Relaxed crystal structures

Pt3Zn5Sn2 (P4/mmm), relaxed in r2SCAN:
{"group": "P4/mmm", "cell": {"a": 2.932, "c": 19.793}, "sites": [["Pt", "1a", 0, 0, 0], ["Pt", "2g", 0, 0, 0.4155], ["Zn", "1d", 0.5, 0.5, 0.5], ["Zn", "2h", 0.5, 0.5, 0.0829], ["Zn", "2h", 0.5, 0.5, 0.3336], ["Sn", "2g", 0, 0, 0.2083]]}

Pt3Zn5Sn2 (P63/mmc), relaxed in r2SCAN:
{"group": "P6_3/mmc", "cell": {"a": 4.393, "c": 20.397}, "sites": [["Pt", "2b", 0, 0, 0.25], ["Pt", "4f", "1/3", "2/3", 0.0927], ["Zn", "2c", "1/3", "2/3", 0.25], ["Zn", "4f", "2/3", "1/3", 0.1876], ["Zn", "4e", 0, 0, 0.126], ["Sn", "4f", "2/3", "1/3", 0.0461]]}

Pt3Zn5Sn2 (I-43m), relaxed in r2SCAN:
{"group": "I-43m", "cell": {"a": 8.979}, "sites": [["Pt", "12e", 0.3481, 0, 0], ["Zn", "12d", 0.25, 0.5, 0], ["Sn", "8c", 0.1726, 0.1726, 0.1726], ["Zn", "8c", 0.8484, 0.8484, 0.8484]]}

Pt2Zn3Sn2 (P63/mmc), no spin, relaxed in r2SCAN:
{"group": "P6_3/mmc", "cell": {"a": 4.341, "c": 15.566}, "sites": [["Pt", "2a", 0, 0, 0], ["Pt", "2c", "1/3", "2/3", 0.25], ["Zn", "2d", "2/3", "1/3", 0.25], ["Zn", "4e", 0, 0, 0.1689], ["Sn", "4f", "1/3", "2/3", 0.0725]]}

Pt3Zn5Sn2 (P-3m1), relaxed in r2SCAN:
{"group": "P-3m1", "cell": {"a": 4.319, "c": 10.632}, "sites": [["Pt", "1a", 0, 0, 0], ["Pt", "2d", "1/3", "2/3", 0.3574], ["Zn", "2d", "2/3", "1/3", 0.3938], ["Zn", "2c", 0, 0, 0.2521], ["Zn", "1b", 0, 0, 0.5], ["Sn", "2d", "1/3", "2/3", 0.1045]]}

Pt3Zn5Sn2 (P63/mmc), relaxed in r2SCAN:
{"group": "P6_3/mmc", "cell": {"a": 4.337, "c": 21.95}, "sites": [["Pt", "2b", 0, 0, 0.25], ["Zn", "2d", "2/3", "1/3", 0.25], ["Zn", "4f", "1/3", "2/3", 0.194], ["Sn", "4e", 0, 0, 0.1217], ["Pt", "4f", "1/3", "2/3", 0.0778], ["Zn", "4f", "2/3", "1/3", 0.0378]]}

Pt3Zn5Sn2 (P63/mmc), relaxed in r2SCAN:
{"group": "P6_3/mmc", "cell": {"a": 4.304, "c": 21.246}, "sites": [["Pt", "2a", 0, 0, 0], ["Pt", "4f", "1/3", "2/3", 0.1825], ["Zn", "2b", 0, 0, 0.25], ["Zn", "4e", 0, 0, 0.1256], ["Zn", "4f", "1/3", "2/3", 0.6856], ["Sn", "4f", "1/3", "2/3", 0.0544]]}

Pt3Zn5Sn2 (R-3m), relaxed in r2SCAN:
{"group": "R-3m", "cell": {"a": 4.299, "c": 165.33}, "sites": [["Pt", "3a", 0, 0, 0], ["Sn", "6c", 0, 0, 0.3403], ["Zn", "6c", 0, 0, 0.0161], ["Pt", "6c", 0, 0, 0.3569], ["Zn", "6c", 0, 0, 0.6916], ["Zn", "6c", 0, 0, 0.0314], ["Zn", "6c", 0, 0, 0.3729], ["Pt", "6c", 0, 0, 0.0465], ["Sn", "6c", 0, 0, 0.7191], ["Zn", "6c", 0, 0, 0.062], ["Pt", "6c", 0, 0, 0.7362], ["Zn", "6c", 0, 0, 0.4029], ["Zn", "6c", 0, 0, 0.0771], ["Sn", "6c", 0, 0, 0.7533], ["Pt", "6c", 0, 0, 0.0926], ["Zn", "6c", 0, 0, 0.4328], ["Zn", "6c", 0, 0, 0.1077], ["Pt", "6c", 0, 0, 0.4489], ["Zn", "6c", 0, 0, 0.7808], ["Zn", "6c", 0, 0, 0.123], ["Sn", "6c", 0, 0, 0.4655], ["Pt", "6c", 0, 0, 0.1391], ["Sn", "6c", 0, 0, 0.8126], ["Zn", "6c", 0, 0, 0.1556], ["Pt", "6c", 0, 0, 0.8285], ["Zn", "3b", 0, 0, 0.5]]}

PtZn2 (P-6m2), no spin, relaxed in r2SCAN:
{"group": "P-6m2", "cell": {"a": 4.278, "c": 2.763}, "sites": [["Zn", "1a", 0, 0, 0], ["Pt", "1d", "1/3", "2/3", 0.5], ["Zn", "1f", "2/3", "1/3", 0.5]]}

Pt3Zn5Sn2 (P63mc), relaxed in r2SCAN:
{"group": "P6_3mc", "cell": {"a": 4.274, "c": 21.705}, "sites": [["Pt", "2a", 0, 0, 0], ["Zn", "2b", "1/3", "2/3", 0.055], ["Zn", "2a", 0, 0, 0.1146], ["Pt", "2b", "1/3", "2/3", 0.1805], ["Zn", "2b", "2/3", "1/3", 0.1522], ["Sn", "2a", 0, 0, 0.2472], ["Pt", "2b", "1/3", "2/3", 0.3194], ["Zn", "2b", "2/3", "1/3", 0.3371], ["Zn", "2a", 0, 0, 0.3811], ["Sn", "2b", "1/3", "2/3", 0.4547]]}

Pt3Zn5Sn2 (P-6m2), relaxed in r2SCAN:
{"group": "P-6m2", "cell": {"a": 4.316, "c": 42.411}, "sites": [["Pt", "1a", 0, 0, 0], ["Pt", "1d", "1/3", "2/3", 0.5], ["Pt", "2g", 0, 0, 0.3166], ["Pt", "2h", "1/3", "2/3", 0.1798], ["Pt", "2i", "2/3", "1/3", 0.0924], ["Pt", "2i", "2/3", "1/3", 0.2228], ["Pt", "2i", "2/3", "1/3", 0.4077], ["Zn", "1b", 0, 0, 0.5], ["Zn", "1c", "1/3", "2/3", 0], ["Zn", "2g", 0, 0, 0.1928], ["Zn", "2g", 0, 0, 0.2558], ["Zn", "2h", "1/3", "2/3", 0.2399], ["Zn", "2h", "1/3", "2/3", 0.3122], ["Zn", "2i", "2/3", "1/3", 0.03], ["Zn", "2i", "2/3", "1/3", 0.1572], ["Zn", "2i", "2/3", "1/3", 0.2841], ["Zn", "2i", "2/3", "1/3", 0.3451], ["Zn", "2i", "2/3", "1/3", 0.47], ["Sn", "2g", 0, 0, 0.0653], ["Sn", "2g", 0, 0, 0.3809], ["Sn", "2h", "1/3", "2/3", 0.1178], ["Sn", "2h", "1/3", "2/3", 0.4347]]}
